Relaxed structures: I-42d SiO2(110) on Fm-3m HfO2(110)

3 cells of SiO2(110) on 4 of HfO2(110), with [001] along [1-10]; the film is strained by −2.4% and −2.8% in the plane and +1.1% along its normal. The learned potential PET-MAD placed the film on the substrate, for up to three pairs of terminations. DFT then relaxed up to 6 Å on each side of the interface, with the rest of the substrate held and the rest of the film rigid, and the same atoms of each slab alone.

The interface (44 Hf, 154 O and 33 Si atoms), relaxed in r2SCAN+rVV10:
231
Lattice="-7.1247 0 0 -3.5624 -10.0759 0 0 0 51.2" pbc="T T F"
O -8.905 -8.864 6.577
O -5.343 -8.864 6.577
O -8.905 -6.252 6.574
O -5.343 -6.252 6.574
O -5.343 -3.826 6.577
O -1.781 -3.826 6.577
O -5.343 -1.214 6.574
O -1.781 -1.214 6.574
Hf -7.124 -5.042 6.831
Hf -3.561 -5.042 6.831
Hf -7.124 -0.004 6.831
Hf -3.561 -0.004 6.831
Hf -8.904 -7.559 8.229
Hf -5.342 -7.559 8.229
Hf -5.342 -2.521 8.229
Hf -1.779 -2.521 8.229
O -7.124 -8.814 8.401
O -3.561 -8.814 8.401
O -7.123 -6.313 8.4
O -3.56 -6.313 8.4
O -7.124 -3.776 8.401
O -3.561 -3.776 8.401
O -7.123 -1.275 8.4
O -3.56 -1.275 8.4
O -8.905 -8.813 10.181
O -5.343 -8.813 10.181
O -8.905 -6.293 10.181
O -5.343 -6.293 10.181
O -5.343 -3.775 10.181
O -1.78 -3.775 10.181
O -5.343 -1.255 10.181
O -1.781 -1.255 10.181
Hf -7.125 -5.038 10.253
Hf -3.563 -5.038 10.253
Hf -3.563 0 10.253
Hf -0.001 0 10.253
O -7.125 -8.816 11.966
O -3.562 -8.816 11.966
Hf -8.906 -7.557 11.966
Hf -5.343 -7.557 11.966
O -7.125 -6.297 11.966
O -3.562 -6.297 11.966
O -7.125 -3.779 11.966
O -3.562 -3.779 11.966
Hf -5.343 -2.519 11.966
Hf -1.781 -2.519 11.966
O -7.125 -1.259 11.966
O -3.562 -1.259 11.966
O -8.906 -8.816 13.748
O -5.343 -8.816 13.748
O -8.906 -6.297 13.748
O -5.343 -6.297 13.748
Hf -7.125 -5.038 13.748
Hf -3.562 -5.038 13.748
O -5.343 -3.779 13.748
O -1.781 -3.779 13.748
O -5.343 -1.259 13.748
O -1.781 -1.259 13.748
Hf -3.562 0 13.748
Hf 0 0 13.748
O -7.125 -8.816 15.529
O -3.562 -8.816 15.529
Hf -8.906 -7.557 15.529
Hf -5.343 -7.557 15.529
O -7.125 -6.297 15.529
O -3.562 -6.297 15.529
O -7.125 -3.779 15.529
O -3.562 -3.779 15.529
Hf -5.343 -2.519 15.529
Hf -1.781 -2.519 15.529
O -7.125 -1.259 15.529
O -3.562 -1.259 15.529
O -8.906 -8.816 17.31
O -5.343 -8.816 17.31
O -8.906 -6.297 17.31
O -5.343 -6.297 17.31
Hf -7.125 -5.038 17.31
Hf -3.562 -5.038 17.31
O -5.343 -3.779 17.31
O -1.781 -3.779 17.31
O -5.343 -1.259 17.31
O -1.781 -1.259 17.31
Hf -3.562 0 17.31
Hf 0 0 17.31
O -7.125 -8.816 19.091
O -3.562 -8.816 19.091
Hf -8.906 -7.557 19.091
Hf -5.343 -7.557 19.091
O -7.125 -6.297 19.091
O -3.562 -6.297 19.091
O -7.125 -3.779 19.091
O -3.562 -3.779 19.091
Hf -5.343 -2.519 19.091
Hf -1.781 -2.519 19.091
O -7.125 -1.259 19.091
O -3.562 -1.259 19.091
Hf -7.072 -10.056 20.837
O -8.901 -6.177 20.772
O -5.392 -3.684 20.791
O -1.855 -1.101 20.76
O -5.237 -8.65 20.859
Hf -7.142 -5.002 20.887
Hf -3.528 -5.028 20.888
O -5.248 -1.127 20.864
Hf -0.059 -0.029 20.868
O -8.978 -8.729 20.982
O -1.76 -3.686 21.003
O -5.365 -6.185 21.059
O -7.169 -1.605 22.188
Hf -5.374 -2.456 22.57
O -6.873 -8.988 22.661
Hf -8.929 -7.733 22.734
Hf -5.36 -7.498 22.719
O -7.328 -6.482 22.739
O -3.394 -6.442 22.718
O -3.84 -3.98 22.693
O -3.518 -1.49 22.659
Hf -1.711 -2.519 22.836
O -3.781 -8.981 22.945
O -6.837 -3.977 22.892
O -5.599 -1.209 24.23
O -8.72 -8.892 24.332
O -5.366 -6.121 24.319
O -1.82 -3.953 24.29
O -1.532 -1.123 24.269
Hf -3.657 -0.224 24.298
Hf -3.593 -5.027 24.385
Hf -7.274 -5.2 24.453
Hf -10.616 -9.891 24.757
O -8.999 -6.396 24.923
O -5.618 -8.908 25.092
O -4.681 -3.525 25.206
O -3.254 -8.338 26.16
O -6.817 -4.544 26.256
O -3.575 -0.455 26.3
Si -9.514 -7.036 26.366
Si -5.656 -3.456 26.505
Si -5.873 -9.58 26.563
O -3.285 -5.684 26.808
O -6.353 -2.043 26.888
O -0.98 -0.375 26.955
O -8.293 -7.094 27.414
O -6.09 -8.515 27.731
O -4.769 -3.769 27.82
Si -7.435 -1.486 27.946
Si -3.894 -5.045 28.207
Si -7.484 -8.09 28.395
O -1.37 -2.555 28.528
O -8.408 -9.356 28.707
O -4.816 -6.211 28.821
O -2.84 -4.51 29.308
O -6.777 -0.865 29.285
O -7.035 -7.405 29.774
Si -2.183 -3.104 29.826
Si -9.386 -9.798 29.893
Si -5.816 -6.388 30.065
O -3.145 -8.526 30.362
O -6.549 -5.013 30.433
O -3.17 -1.924 30.353
O -1.327 -3.503 31.141
O -4.97 -0.201 31.179
O -4.958 -6.869 31.331
Si -4.003 -8.118 31.657
Si -7.565 -4.76 31.657
Si -4.003 -1.401 31.657
O -4.905 -9.367 32.123
O -8.468 -6.009 32.123
O -4.905 -2.65 32.123
O -3.12 -7.693 32.937
O -6.682 -4.334 32.937
O -3.12 -0.976 32.937
Si -5.784 -9.798 33.403
Si -9.346 -6.439 33.403
Si -5.784 -3.081 33.403
O -6.688 -8.549 33.868
O -3.126 -5.19 33.868
O -6.688 -1.832 33.868
O -8.465 -6.866 34.683
O -4.903 -3.508 34.683
O -1.341 -0.149 34.683
Si -7.565 -8.118 35.149
Si -4.003 -4.76 35.149
Si -7.565 -1.401 35.149
O -8.468 -9.367 35.614
O -4.905 -6.009 35.614
O -1.343 -2.65 35.614
O -6.682 -7.693 36.428
O -3.12 -4.334 36.428
O -6.682 -0.976 36.428
Si -9.346 -9.798 36.894
Si -5.784 -6.439 36.894
Si -2.221 -3.081 36.894
O -3.126 -8.549 37.359
O -6.688 -5.19 37.359
O -3.125 -1.832 37.359
O -4.903 -6.866 38.175
O -1.341 -3.508 38.175
O -4.903 -0.149 38.175
Si -4.003 -8.118 38.64
Si -7.565 -4.76 38.64
Si -4.003 -1.401 38.64
O -4.905 -9.367 39.106
O -8.468 -6.009 39.106
O -4.905 -2.65 39.106
O -3.122 -7.694 39.925
O -6.684 -4.336 39.925
O -3.122 -0.977 39.925
Si -5.783 -9.798 40.385
Si -9.345 -6.439 40.385
Si -5.783 -3.081 40.385
O -6.679 -8.55 40.87
O -3.116 -5.191 40.87
O -6.679 -1.832 40.87
O -8.458 -6.864 41.662
O -4.896 -3.506 41.662
O -1.334 -0.147 41.662
Si -7.56 -8.115 42.145
Si -3.998 -4.756 42.145
Si -7.56 -1.398 42.145
O -8.459 -9.379 42.603
O -4.897 -6.02 42.603
O -1.335 -2.662 42.603
O -6.699 -7.615 43.419
O -3.136 -4.256 43.419
O -6.699 -0.898 43.419
Si -9.639 -9.521 43.696
Si -6.077 -6.162 43.696
Si -2.514 -2.804 43.696
O -3.004 -8.422 44.609
O -6.566 -5.063 44.609
O -3.004 -1.705 44.609

The strained slab of I-42d SiO2(110) alone (66 O and 33 Si atoms), relaxed in r2SCAN+rVV10:
99
Lattice="-7.1247 0 0 -3.5624 -10.0759 0 0 0 33.6" pbc="T T F"
O -1.587 -0.065 7.17
Si -5.147 -9.267 8.407
O -3.997 -7.965 8.377
O -7.034 -4.638 8.357
O -6.524 -8.487 8.899
Si -2.975 -6.935 8.874
O -3.251 -5.375 8.859
Si -6.318 -3.41 8.876
O -6.703 -1.864 8.96
O -8.706 -7.243 9.497
O -4.914 -3.499 9.682
O -4.697 -9.957 9.87
Si -7.532 -8.239 10.082
Si -4.027 -4.746 10.155
Si -7.551 -1.26 10.213
O -1.36 -2.518 10.633
O -8.36 -9.496 10.667
O -4.851 -6.035 10.683
O -6.846 -7.565 11.386
O -3.052 -4.315 11.351
O -6.624 -1.018 11.528
Si -9.3 -9.813 11.941
Si -5.83 -6.442 11.905
Si -2.206 -3.044 11.886
O -3.088 -8.536 12.367
O -6.653 -5.139 12.369
O -3.151 -1.834 12.358
O -4.96 -6.915 13.175
O -1.348 -3.514 13.168
O -4.88 -0.115 13.251
Si -3.998 -8.119 13.647
Si -7.56 -4.761 13.647
Si -3.998 -1.402 13.647
O -4.901 -9.368 14.113
O -8.463 -6.01 14.113
O -4.901 -2.651 14.113
O -3.115 -7.694 14.927
O -6.678 -4.335 14.927
O -3.115 -0.977 14.927
Si -5.779 -9.799 15.393
Si -9.341 -6.44 15.393
Si -5.779 -3.082 15.393
O -6.683 -8.55 15.858
O -3.121 -5.191 15.858
O -6.683 -1.833 15.858
O -8.46 -6.867 16.673
O -4.898 -3.509 16.673
O -1.336 -0.15 16.673
Si -7.56 -8.119 17.139
Si -3.998 -4.761 17.139
Si -7.56 -1.402 17.139
O -8.463 -9.368 17.604
O -4.901 -6.01 17.604
O -1.338 -2.651 17.604
O -6.678 -7.694 18.418
O -3.115 -4.335 18.418
O -6.678 -0.977 18.418
Si -9.341 -9.799 18.884
Si -5.779 -6.44 18.884
Si -2.217 -3.082 18.884
O -3.121 -8.55 19.349
O -6.683 -5.191 19.349
O -3.121 -1.833 19.349
O -4.898 -6.867 20.165
O -1.336 -3.509 20.165
O -4.898 -0.15 20.165
Si -3.998 -8.119 20.63
Si -7.56 -4.761 20.63
Si -3.998 -1.402 20.63
O -4.901 -9.368 21.096
O -8.463 -6.01 21.096
O -4.901 -2.651 21.096
O -3.117 -7.695 21.915
O -6.679 -4.337 21.915
O -3.117 -0.978 21.915
Si -5.778 -9.799 22.375
Si -9.341 -6.44 22.375
Si -5.778 -3.082 22.375
O -6.674 -8.55 22.86
O -3.111 -5.192 22.86
O -6.674 -1.833 22.86
O -8.454 -6.865 23.652
O -4.891 -3.507 23.652
O -1.329 -0.148 23.652
Si -7.555 -8.116 24.135
Si -3.993 -4.758 24.135
Si -7.555 -1.399 24.135
O -8.455 -9.38 24.593
O -4.892 -6.021 24.593
O -1.33 -2.663 24.593
O -6.694 -7.616 25.409
O -3.132 -4.258 25.409
O -6.694 -0.899 25.409
Si -9.634 -9.522 25.686
Si -6.072 -6.163 25.686
Si -2.51 -2.805 25.686
O -2.999 -8.423 26.599
O -6.561 -5.064 26.599
O -2.999 -1.706 26.599
